Relaxed surfaces of PaPd6Pb (P4/mmm)

Miller indices refer to the conventional cell with roughly a = 4.2 Å, c = 8.2 Å. A slab's termination, or an adsorbate's site, needn't be the most stable one. Unless it was free, the lattice is the bulk crystal's, which may come from another functional.

A (001) slab with Pb4 beyond the crystal's formula (2 Pa, 6 Pb and 12 Pd atoms), relaxed in r2SCAN:
20
Lattice="4.1182 0 0 0 8.2365 0 0 0 23.6458" pbc="T T F"
Pb 0 0.414 7.048
Pb 0 3.704 7.048
Pb 2.059 6.177 7.828
Pd 2.059 2.059 8.018
Pd 0 6.177 9.85
Pd 0 2.059 9.877
Pd 2.059 4.133 9.868
Pd 2.059 8.222 9.868
Pa 0 0 11.823
Pd 2.059 2.059 11.819
Pa 0 4.118 11.823
Pd 2.059 6.177 11.827
Pd 2.059 0.015 13.778
Pd 0 2.059 13.796
Pd 2.059 4.104 13.778
Pd 0 6.177 13.769
Pd 2.059 6.177 15.628
Pb 2.059 2.059 15.818
Pb 0 4.532 16.598
Pb 0 7.822 16.598

A (001) slab with PbPd beyond the crystal's formula (1 Pa, 2 Pb and 7 Pd atoms), relaxed in r2SCAN:
10
Lattice="4.1182 0 0 0 4.1182 0 0 0 23.6458" pbc="T T F"
Pb 0 0 7.544
Pd 2.059 2.059 7.934
Pd 2.059 0 9.87
Pd 0 2.059 9.87
Pa 0 0 11.823
Pd 2.059 2.059 11.823
Pd 2.059 0 13.775
Pd 0 2.059 13.775
Pd 2.059 2.059 15.711
Pb 0 0 16.102

A (001) slab with Pb8Pd4 beyond the crystal's formula (2 Pa, 10 Pb and 16 Pd atoms), relaxed in r2SCAN:
28
Lattice="4.1182 0 0 0 8.2365 0 0 0 27.8759" pbc="T T F"
Pb 2.059 4.604 6.842
Pb 2.059 7.751 6.842
Pb 0 2.059 7.375
Pd 0 6.177 7.962
Pd 2.059 2.059 9.761
Pb 0 4.122 9.827
Pb 0 8.233 9.827
Pd 2.059 6.177 9.984
Pd 2.059 0.013 11.992
Pd 0 2.059 11.959
Pd 2.059 4.105 11.992
Pd 0 6.177 11.988
Pa 0 0 13.938
Pd 2.059 2.059 13.94
Pa 0 4.118 13.938
Pd 2.059 6.177 13.936
Pd 0 2.059 15.888
Pd 2.059 4.131 15.884
Pd 0 6.177 15.917
Pd 2.059 8.224 15.884
Pd 2.059 2.059 17.892
Pb 0 0.004 18.049
Pb 0 4.114 18.049
Pd 2.059 6.177 18.115
Pd 0 2.059 19.914
Pb 0 6.177 20.501
Pb 2.059 0.485 21.034
Pb 2.059 3.633 21.034

A (001) slab (2 Pa, 2 Pb and 12 Pd atoms), relaxed in r2SCAN with the first 8 atoms held:
16
Lattice="4.1182 0 0 0 4.1182 0 0 0 29.6765" pbc="T T F"
Pa 0 0 11.823
Pd 2.059 2.059 11.823
Pd 2.059 0 13.781
Pd 0 2.059 13.781
Pb 0 0 15.896
Pd 2.059 2.059 15.896
Pd 2.059 0 18.011
Pd 0 2.059 18.011
Pb 0 0 7.505
Pd 2.059 2.059 7.957
Pd 2.059 0 9.884
Pd 0 2.059 9.884
Pd 2.059 2.059 19.949
Pa 0 0 20.032
Pd 2.059 0 21.88
Pd 0 2.059 21.88

A (112) slab (5 Pa, 5 Pb and 30 Pd atoms), relaxed in r2SCAN:
40
Lattice="5.8241 0 0 0 10.0137 0 0 0 25.0668" pbc="T T F"
Pb 0 3.216 7.564
Pd 0 8.264 7.831
Pa 2.912 8.368 7.754
Pd 1.489 0.629 7.86
Pd 4.335 0.629 7.86
Pd 1.492 5.862 7.875
Pd 4.332 5.862 7.875
Pd 2.912 3.274 7.974
Pb 2.912 1.583 10.147
Pa 0 6.596 10.091
Pd 0 1.617 10.19
Pd 1.431 4.162 10.223
Pd 4.393 4.162 10.223
Pd 2.912 6.614 10.167
Pd 1.452 9.027 10.156
Pd 4.372 9.027 10.156
Pd 0 4.933 12.533
Pa 2.912 4.933 12.533
Pd 1.464 7.362 12.484
Pd 4.361 7.362 12.484
Pb 0 9.94 12.533
Pd 2.912 9.94 12.533
Pd 1.464 2.503 12.583
Pd 4.361 2.503 12.583
Pd 1.431 5.703 14.844
Pd 4.393 5.703 14.844
Pd 1.452 0.838 14.911
Pd 4.372 0.838 14.911
Pd 2.912 3.252 14.9
Pd 0 8.249 14.876
Pb 2.912 8.282 14.92
Pa 0 3.27 14.976
Pd 2.912 6.591 17.093
Pd 0 1.601 17.236
Pd 1.492 4.003 17.192
Pd 4.332 4.003 17.192
Pd 1.489 9.236 17.206
Pd 4.335 9.236 17.206
Pa 2.912 1.498 17.313
Pb 0 6.65 17.503

A (223) slab (9 Pa, 9 Pb and 54 Pd atoms), relaxed in r2SCAN with the first 28 atoms held:
72
Lattice="5.8241 0 0 2.912 18.4861 0 0 0 26.7649" pbc="T T F"
Pd 4.368 11.944 11.316
Pd 7.28 11.944 11.316
Pb 2.912 9.392 11.6
Pd 5.824 9.392 11.6
Pd 1.456 6.84 11.883
Pd 4.368 6.84 11.883
Pd 2.912 4.426 12.241
Pa 5.824 4.426 12.241
Pd 1.456 2.013 12.599
Pd 4.368 2.013 12.599
Pd 2.912 17.947 12.883
Pb 5.824 17.947 12.883
Pd 4.368 15.395 13.166
Pd 7.28 15.395 13.166
Pa 2.912 12.981 13.524
Pd 5.824 12.981 13.524
Pd 4.368 10.568 13.882
Pd 7.28 10.568 13.882
Pd 2.912 8.016 14.166
Pb 5.824 8.016 14.166
Pd 1.456 5.464 14.45
Pd 4.368 5.464 14.45
Pa 2.912 3.05 14.807
Pd 5.824 3.05 14.807
Pd 1.456 0.637 15.165
Pd 4.368 0.637 15.165
Pb 2.912 16.571 15.449
Pd 5.824 16.571 15.449
Pb 2.912 1.935 7.74
Pd 5.823 2.042 8.023
Pd 4.312 17.97 8.16
Pd 7.335 17.969 8.16
Pa 2.912 15.703 8.336
Pd 5.824 15.639 8.425
Pb 5.823 10.652 8.793
Pd 4.327 13.283 8.78
Pd 7.32 13.282 8.781
Pd 2.912 10.744 9.195
Pd 1.494 8.144 9.421
Pd 4.33 8.144 9.421
Pa 2.912 5.869 9.594
Pd 5.824 5.78 9.726
Pd 1.519 3.465 9.948
Pd 4.303 3.466 9.947
Pd 2.912 0.822 10.38
Pb 5.824 0.808 10.36
Pd 4.371 16.729 10.639
Pd 7.277 16.729 10.639
Pa 5.824 14.328 10.898
Pd 2.912 14.354 10.965
Pd 4.4 14.047 15.698
Pd 7.248 14.047 15.698
Pd 2.912 11.648 16.07
Pa 5.824 11.609 16.153
Pd 1.47 9.244 16.358
Pd 4.354 9.244 16.358
Pd 5.824 6.669 16.678
Pd 1.398 4.019 16.983
Pd 4.426 4.018 16.983
Pb 2.912 6.403 17.165
Pd 2.912 1.7 17.321
Pa 5.824 1.581 17.463
Pd 4.335 17.825 17.633
Pd 7.312 17.824 17.633
Pd 2.912 15.243 17.829
Pd 4.326 12.759 18.231
Pd 7.322 12.759 18.231
Pb 5.824 15.348 18.277
Pa 2.912 10.32 18.676
Pd 5.824 10.478 18.689
Pd 1.45 8.158 18.831
Pd 4.373 8.158 18.831

A (113) slab (12 Pa, 12 Pb and 72 Pd atoms), relaxed in r2SCAN:
96
Lattice="5.8241 0 0 0 23.8892 0 0 0 27.4155" pbc="T T F"
Pb 2.912 0.812 7.798
Pd 0 0.846 8.054
Pd 1.411 3.292 8.326
Pd 4.413 3.292 8.326
Pd 1.485 15.243 8.363
Pd 4.34 15.243 8.363
Pa 0 5.703 8.749
Pa 2.912 17.579 8.724
Pd 2.912 5.576 8.808
Pd 0 17.54 8.789
Pb 0 22.211 9.189
Pd 1.423 7.879 9.313
Pd 4.401 7.879 9.313
Pd 1.501 19.801 9.285
Pd 4.323 19.801 9.285
Pb 2.912 10.399 9.497
Pd 2.912 22.463 9.751
Pd 0 10.407 9.907
Pd 1.448 12.916 10.254
Pd 4.377 12.916 10.254
Pd 1.448 0.985 10.366
Pd 4.376 0.985 10.366
Pa 2.912 3.412 10.668
Pd 2.912 15.335 10.737
Pa 0 15.376 10.674
Pd 0 3.429 10.755
Pd 1.461 5.797 11.227
Pd 4.363 5.797 11.227
Pd 1.467 17.735 11.22
Pd 4.357 17.735 11.22
Pb 0 8.329 11.743
Pd 0 20.292 11.749
Pb 2.912 20.325 11.657
Pd 2.912 8.334 11.784
Pd 1.412 22.784 12.234
Pd 4.412 22.784 12.234
Pd 1.481 10.83 12.295
Pd 4.343 10.83 12.295
Pa 2.912 13.187 12.625
Pd 2.912 1.3 12.735
Pd 0 13.217 12.688
Pa 0 1.324 12.788
Pd 1.467 15.607 13.138
Pd 4.357 15.607 13.138
Pd 1.454 3.694 13.169
Pd 4.37 3.694 13.169
Pd 0 6.192 13.719
Pb 2.912 6.213 13.733
Pb 0 18.138 13.682
Pd 2.912 18.158 13.696
Pd 1.458 20.657 14.247
Pd 4.366 20.657 14.247
Pd 1.445 8.744 14.278
Pd 4.379 8.744 14.278
Pa 2.912 23.027 14.627
Pd 2.912 11.133 14.727
Pd 0 23.051 14.681
Pa 0 11.164 14.79
Pd 1.431 13.521 15.121
Pd 4.393 13.521 15.121
Pd 1.5 1.566 15.182
Pd 4.324 1.566 15.182
Pd 0 16.017 15.631
Pd 2.912 4.058 15.666
Pb 2.912 16.022 15.673
Pb 0 4.026 15.758
Pd 1.445 6.615 16.195
Pd 4.379 6.615 16.195
Pd 1.451 18.554 16.189
Pd 4.373 18.554 16.189
Pd 0 9.015 16.678
Pa 2.912 8.975 16.741
Pa 0 20.938 16.747
Pd 2.912 20.921 16.66
Pd 1.464 23.366 17.05
Pd 4.361 23.366 17.05
Pd 1.464 11.435 17.161
Pd 4.36 11.435 17.161
Pd 2.912 13.943 17.509
Pd 0 1.888 17.664
Pb 0 13.952 17.918
Pd 1.411 4.55 18.13
Pd 4.413 4.55 18.13
Pd 1.489 16.472 18.102
Pd 4.335 16.472 18.102
Pb 2.912 2.139 18.227
Pd 2.912 6.81 18.627
Pd 0 18.775 18.608
Pa 0 6.771 18.691
Pa 2.912 18.648 18.666
Pd 1.428 9.107 19.053
Pd 4.397 9.107 19.053
Pd 1.501 21.058 19.089
Pd 4.324 21.058 19.089
Pd 2.912 23.505 19.361
Pb 0 23.538 19.617

A (213) slab (7 Pa, 7 Pb and 42 Pd atoms), relaxed in r2SCAN with the first 22 atoms held:
56
Lattice="9.2087 0 0 -1.8417 9.8429 0 0 0 26.0811" pbc="T T F"
Pb 3.683 0.765 11.135
Pd 2.763 5.686 11.135
Pd 4.604 3.549 11.472
Pd 3.683 8.34 11.56
Pd 6.446 1.282 11.897
Pa 5.525 6.203 11.897
Pd 7.367 4.066 12.234
Pd 6.446 8.857 12.323
Pb 0 1.799 12.659
Pd -0.921 6.72 12.659
Pd 0.921 4.583 12.996
Pd 0 9.374 13.085
Pd 2.763 2.315 13.422
Pa 1.842 7.237 13.422
Pd 4.604 0.048 13.847
Pd 3.683 5.1 13.759
Pb 5.525 2.832 14.184
Pd 4.604 7.754 14.184
Pd 6.446 5.617 14.521
Pd 7.367 0.565 14.609
Pd 8.288 3.349 14.946
Pa 7.367 8.271 14.946
Pd -0.797 5.843 8.002
Pb 0.182 8.553 8.121
Pd 1.118 3.687 8.2
Pd 2.838 1.518 8.61
Pd 1.996 6.308 8.56
Pa 3.727 4.086 8.811
Pd 2.798 9.077 9.017
Pd 5.488 2.075 9.271
Pd 4.608 6.809 9.326
Pb 5.549 9.711 9.364
Pd 6.383 4.681 9.584
Pd 8.295 2.562 10.007
Pd 7.304 7.409 10.069
Pd 0.865 0.254 10.332
Pa 0.003 5.147 10.328
Pd 1.85 3.024 10.776
Pd 0.89 7.832 10.837
Pd -0.01 6.116 15.191
Pd 0.935 1.095 15.288
Pd 0.935 8.794 15.643
Pb 2.015 3.845 16.027
Pd 2.802 6.67 16.077
Pd 3.655 1.53 16.163
Pd 4.718 4.356 16.347
Pa 3.72 9.277 16.639
Pd 6.367 1.988 16.794
Pd 5.505 7.132 16.775
Pd 6.419 9.785 17.193
Pd 0.039 2.48 17.499
Pb 7.244 4.699 17.514
Pd -1.02 7.696 17.484
Pd 0.654 5.462 17.724
Pa 1.768 0.548 17.862
Pd 1.586 8.21 18.164

A (312) slab (9 Pa, 9 Pb and 54 Pd atoms), relaxed in r2SCAN:
72
Lattice="10.0137 0 0 3.239 11.1222 0 0 0 25.4714" pbc="T T F"
Pb 5.244 1.459 7.717
Pd 10.116 1.494 7.887
Pa 6.633 6.997 7.884
Pd 10.791 4.251 8.004
Pd 5.983 4.405 8.019
Pd 7.477 9.815 7.999
Pd 12.723 9.83 7.994
Pd 11.702 7.132 8.109
Pb 3.358 5.051 8.726
Pa 5.026 10.686 8.815
Pd 4.348 7.796 8.939
Pd 2.623 2.209 9.033
Pd 8.371 5.155 8.974
Pd 9.069 7.821 9.005
Pd 7.631 2.358 9.063
Pd 10.019 10.62 9.109
Pa 10.054 3.037 10.19
Pd 4.172 0.259 10.318
Pd 9.312 0.321 10.279
Pd 5.015 3.049 10.323
Pd 5.88 5.864 10.324
Pd 6.642 8.61 10.274
Pb 11.648 8.64 10.312
Pd 10.759 5.814 10.362
Pb 6.727 1.065 11.448
Pd 4.227 9.427 11.418
Pd 1.731 1.041 11.467
Pd 2.453 3.801 11.48
Pd 7.593 3.88 11.489
Pd 3.318 6.6 11.493
Pa 8.34 6.581 11.486
Pd 9.06 9.338 11.575
Pd 9.287 1.829 12.693
Pb 5.007 4.575 12.736
Pd 10.014 4.575 12.736
Pd 5.879 7.413 12.693
Pa 6.626 10.136 12.736
Pd 11.633 10.136 12.736
Pd 4.135 1.736 12.778
Pd 10.74 7.32 12.779
Pd 4.193 10.933 13.897
Pd 6.696 2.549 13.978
Pa 1.674 2.569 13.986
Pd 2.421 5.269 13.983
Pd 7.561 5.348 13.991
Pb 3.287 8.084 14.023
Pd 8.282 8.108 14.004
Pd 9.025 10.844 14.054
Pd 4.134 3.286 15.147
Pd 9.268 3.335 15.109
Pd 4.999 6.1 15.148
Pd 3.372 0.539 15.197
Pb 8.379 0.51 15.159
Pd 10.715 8.828 15.193
Pd 5.842 8.89 15.153
Pa 9.973 6.113 15.282
Pd 2.383 6.791 16.409
Pd 7.391 6.941 16.439
Pd 3.234 9.651 16.362
Pd 0.945 1.329 16.467
Pd 5.666 1.353 16.532
Pd 1.642 3.994 16.497
Pb 6.656 4.098 16.745
Pa 8.227 9.585 16.656
Pd 8.326 2.017 17.362
Pd 4.031 4.744 17.453
Pd 9.237 4.899 17.467
Pd 10.543 10.441 17.477
Pd 5.776 10.456 17.473
Pa 3.381 2.153 17.587
Pd 9.911 7.655 17.584
Pb 4.769 7.69 17.754

A (114) slab (7 Pa, 7 Pb and 42 Pd atoms), relaxed in r2SCAN:
56
Lattice="5.8241 0 0 0 14.2139 0 0 0 27.0532" pbc="T T F"
Pd 1.426 2.511 7.864
Pd 4.398 2.511 7.864
Pa 0 4.765 8.522
Pb 0 11.779 8.528
Pd 2.912 4.724 8.592
Pd 2.912 11.887 8.794
Pd 1.458 0.017 9.406
Pd 4.366 0.017 9.406
Pd 1.404 6.883 9.385
Pd 4.421 6.883 9.385
Pb 2.912 9.265 9.663
Pd 0 2.289 10.245
Pa 2.912 2.349 10.191
Pd 0 9.427 10.213
Pd 1.446 4.585 11.036
Pd 4.378 4.585 11.036
Pd 1.456 11.751 11.113
Pd 4.368 11.751 11.113
Pb 0 7.067 11.823
Pa 0 14.078 11.813
Pd 2.912 7.031 11.893
Pd 2.912 14.104 11.852
Pd 1.444 2.182 12.655
Pd 4.381 2.182 12.655
Pd 1.49 9.423 12.736
Pd 4.334 9.423 12.736
Pd 0 4.616 13.527
Pb 2.912 4.616 13.527
Pd 0 11.723 13.527
Pa 2.912 11.723 13.527
Pd 1.49 14.023 14.317
Pd 4.334 14.023 14.317
Pd 1.444 7.05 14.399
Pd 4.381 7.05 14.399
Pb 0 2.165 15.23
Pd 2.912 2.201 15.16
Pd 2.912 9.342 15.201
Pa 0 9.368 15.24
Pd 1.456 11.695 15.94
Pd 4.368 11.695 15.94
Pd 1.446 4.647 16.017
Pd 4.378 4.647 16.017
Pd 0 6.943 16.808
Pd 0 14.019 16.84
Pa 2.912 6.883 16.862
Pb 2.912 14.181 17.39
Pd 1.458 9.215 17.647
Pd 4.366 9.215 17.647
Pd 1.404 2.349 17.668
Pd 4.421 2.349 17.668
Pd 2.912 11.559 18.259
Pa 0 4.467 18.531
Pd 2.912 4.508 18.461
Pb 0 11.667 18.525
Pd 1.426 6.721 19.189
Pd 4.398 6.721 19.189

A (111) slab (8 Pa, 8 Pb and 48 Pd atoms), relaxed in r2SCAN:
64
Lattice="5.8241 0 0 0 17.3013 0 0 0 26.4684" pbc="T T F"
Pb 2.912 2.545 7.8
Pd 0 2.705 8.093
Pd 1.405 0.242 8.601
Pd 4.419 0.242 8.601
Pd 1.447 8.718 8.598
Pd 4.377 8.718 8.598
Pd 0 6.442 9.082
Pa 2.912 6.607 9.063
Pa 0 15.361 9.076
Pd 2.912 15.301 9.208
Pd 1.533 4.29 9.799
Pd 4.291 4.29 9.799
Pd 1.383 13.059 9.84
Pd 4.441 13.059 9.84
Pb 2.912 10.687 10
Pd 0 10.509 10.478
Pb 0 1.805 10.637
Pd 2.912 1.83 10.641
Pd 1.463 7.979 11.2
Pd 4.361 7.979 11.2
Pd 1.46 16.673 11.259
Pd 4.364 16.673 11.259
Pa 0 5.716 11.793
Pa 2.912 14.349 11.842
Pd 2.912 5.668 11.865
Pd 0 14.371 11.895
Pd 1.479 12.031 12.523
Pd 4.345 12.031 12.523
Pd 1.443 3.385 12.597
Pd 4.381 3.385 12.597
Pd 2.912 9.598 13.038
Pb 0 9.585 13.116
Pd 0 0.842 13.431
Pb 2.912 0.855 13.352
Pd 1.469 7.054 13.871
Pd 4.355 7.054 13.871
Pd 1.433 15.71 13.946
Pd 4.391 15.71 13.946
Pd 0 4.771 14.603
Pa 0 13.392 14.627
Pd 2.912 13.37 14.573
Pa 2.912 4.724 14.676
Pd 1.452 11.068 15.209
Pd 4.372 11.068 15.209
Pd 1.449 2.461 15.268
Pd 4.375 2.461 15.268
Pd 0 8.609 15.827
Pb 2.912 8.635 15.832
Pd 2.912 17.231 15.99
Pb 0 17.054 16.469
Pd 1.529 14.682 16.629
Pd 4.295 14.682 16.629
Pd 1.379 6.149 16.669
Pd 4.446 6.149 16.669
Pd 0 12.44 17.26
Pa 0 3.833 17.405
Pd 2.912 3.998 17.386
Pa 2.912 12.38 17.393
Pd 1.465 1.722 17.871
Pd 4.36 1.722 17.871
Pd 1.507 10.198 17.867
Pd 4.317 10.198 17.867
Pd 2.912 7.735 18.376
Pb 0 7.895 18.668

A (212) slab (7 Pa, 7 Pb and 42 Pd atoms), relaxed in r2SCAN with the first 24 atoms held:
56
Lattice="9.2087 0 0 1.8417 8.9399 0 0 0 26.4727" pbc="T T F"
Pd 9.209 0.113 11.106
Pa 7.367 2.277 11.139
Pb 3.683 6.746 11.139
Pd 5.525 4.44 11.171
Pd 2.763 0.493 11.945
Pd 0.921 2.656 11.978
Pd 8.288 4.819 12.01
Pd 6.446 7.126 11.978
Pd 5.525 0.872 12.784
Pa 3.683 3.035 12.817
Pd 1.842 5.199 12.849
Pb 9.209 7.505 12.817
Pd 8.288 1.251 13.623
Pd 6.446 3.415 13.656
Pd 4.604 5.578 13.688
Pd 2.763 7.885 13.656
Pd 1.842 1.631 14.463
Pa 9.209 3.794 14.495
Pd 7.367 5.958 14.527
Pb 5.525 8.264 14.495
Pd 4.604 2.01 15.302
Pd 2.763 4.174 15.334
Pd 8.288 8.644 15.334
Pd 10.13 6.337 15.366
Pb 2.053 5.431 7.689
Pa 5.598 0.664 7.911
Pd 3.773 3 8.016
Pd 9.298 7.72 8.012
Pd 8.329 1.256 8.661
Pd 6.419 3.26 8.721
Pd 2.866 8.049 8.723
Pd 4.62 5.656 8.811
Pb 7.385 5.941 8.893
Pa 1.835 1.591 9.261
Pd 5.614 8.313 9.357
Pd 9.235 3.754 9.514
Pd 4.576 1.857 10.338
Pd 10.118 6.351 10.344
Pd 2.706 4.073 10.357
Pd 8.273 8.648 10.359
Pd 7.382 2.378 16.039
Pd 3.693 6.711 16.13
Pb 0.035 0.078 16.178
Pa 5.518 4.551 16.256
Pd 2.782 0.446 16.948
Pd 0.923 2.79 17.027
Pd 8.325 4.884 17.025
Pd 6.439 7.07 16.967
Pd 3.573 3.09 17.761
Pd 9.199 7.371 17.771
Pa 1.804 5.344 17.901
Pb 5.405 0.675 18.061
Pd 8.136 1.124 18.383
Pd 6.356 3.38 18.42
Pd 2.658 7.731 18.524
Pd 4.476 5.615 18.563

A (113) slab (6 Pa, 6 Pb and 36 Pd atoms), relaxed in r2SCAN with the first 20 atoms held:
48
Lattice="5.8241 0 0 2.912 11.9446 0 0 0 26.8615" pbc="T T F"
Pd 1.456 5.825 11.168
Pd 4.368 5.825 11.168
Pd 2.912 8.333 11.722
Pb 5.824 8.333 11.722
Pd 4.368 10.84 12.276
Pd 7.28 10.84 12.276
Pd 2.912 1.295 12.715
Pa 5.824 1.295 12.715
Pd 1.456 3.696 13.154
Pd 4.368 3.696 13.154
Pb 2.912 6.203 13.708
Pd 5.824 6.203 13.708
Pd 4.368 8.71 14.262
Pd 7.28 8.71 14.262
Pd 2.912 11.11 14.701
Pa 5.824 11.11 14.701
Pd 1.456 1.566 15.14
Pd 4.368 1.566 15.14
Pd 2.912 4.073 15.694
Pb 5.824 4.073 15.694
Pb 2.911 0.763 7.777
Pd 5.823 0.82 8.035
Pd 1.417 3.261 8.321
Pd 4.406 3.261 8.321
Pa 5.824 5.676 8.691
Pd 2.912 5.563 8.758
Pd 4.419 7.865 9.262
Pd 7.229 7.865 9.262
Pb 2.912 10.284 9.285
Pd 5.824 10.48 9.772
Pd 1.456 0.973 10.346
Pd 4.367 0.973 10.346
Pa 2.912 3.435 10.662
Pd 5.824 3.436 10.742
Pd 4.371 6.606 16.195
Pd 7.278 6.605 16.195
Pa 2.913 8.983 16.741
Pd 5.825 9.002 16.653
Pd 4.369 11.419 17.119
Pd 7.28 11.418 17.119
Pd 5.824 1.981 17.527
Pb 2.912 1.992 17.925
Pd 1.411 4.516 18.12
Pd 4.413 4.516 18.12
Pd 2.912 6.791 18.617
Pa 5.824 6.742 18.662
Pd 4.401 9.087 19.038
Pd 7.248 9.087 19.038

A (001) slab (1 Pa, 1 Pb and 6 Pd atoms), relaxed in RPBE with the first 4 atoms held:
8
Lattice="4.1841 0 0 0 4.1841 0 0 0 21.6344" pbc="T T F"
Pd 2.092 0 6.569
Pd 0 2.092 6.569
Pa 0 0 8.479
Pd 2.092 2.092 8.479
Pd 2.092 0 10.479
Pd 0 2.092 10.479
Pd 2.092 2.092 12.477
Pb 0 0 12.819

A (001) slab with CO added as an adsorbate (1 C, 1 O, 2 Pa, 2 Pb and 12 Pd atoms), relaxed in RPBE with the first 8 atoms held:
18
Lattice="4.1841 4.1841 0 -4.1841 4.1841 0 0 0 21.6344" pbc="T T F"
Pd 0 2.092 6.569
Pd -2.092 4.184 6.569
Pd 2.092 4.184 6.569
Pd 0 6.276 6.569
Pa 0 0 8.479
Pd -2.092 2.092 8.479
Pd 2.092 2.092 8.479
Pa 0 4.184 8.479
Pd -0.024 2.092 10.489
Pd -2.092 4.16 10.489
Pd 2.092 4.208 10.489
Pd 0.024 6.276 10.489
Pd 2.092 2.092 12.406
Pd -2.092 2.094 12.709
Pb -0.001 0.001 12.773
Pb 0.001 4.185 12.773
C -2.092 2.095 14.632
O -2.092 2.097 15.789
